Relaxed crystal structures

CsCoFeO4 (I-4), relaxed in r2SCAN:
{"group": "I-4", "cell": {"a": 5.796, "c": 8.193}, "sites": [["Cs", "2d", 0, 0.5, 0.75], ["Fe", "2a", 0, 0, 0], ["Co", "2c", 0, 0.5, 0.25], ["O", "8g", 0.0349, 0.252, 0.1253]]}

CsCoFeO4 (I-4), relaxed in r2SCAN:
{"group": "I-4", "cell": {"a": 5.866, "c": 8.217}, "sites": [["Cs", "2d", 0, 0.5, 0.75], ["Fe", "2a", 0, 0, 0], ["Co", "2c", 0, 0.5, 0.25], ["O", "8g", 0.0673, 0.2589, 0.1254]]}

CsCoFeO4 (P63), relaxed in r2SCAN:
{"group": "P6_3", "cell": {"a": 5.582, "c": 9.367}, "sites": [["Cs", "2a", 0, 0, 0.23], ["Fe", "2b", "1/3", "2/3", 0.0374], ["Co", "2b", "1/3", "2/3", 0.4201], ["O", "2b", "1/3", "2/3", 0.2301], ["O", "6c", 0.6021, 0.599, 0.9789]]}
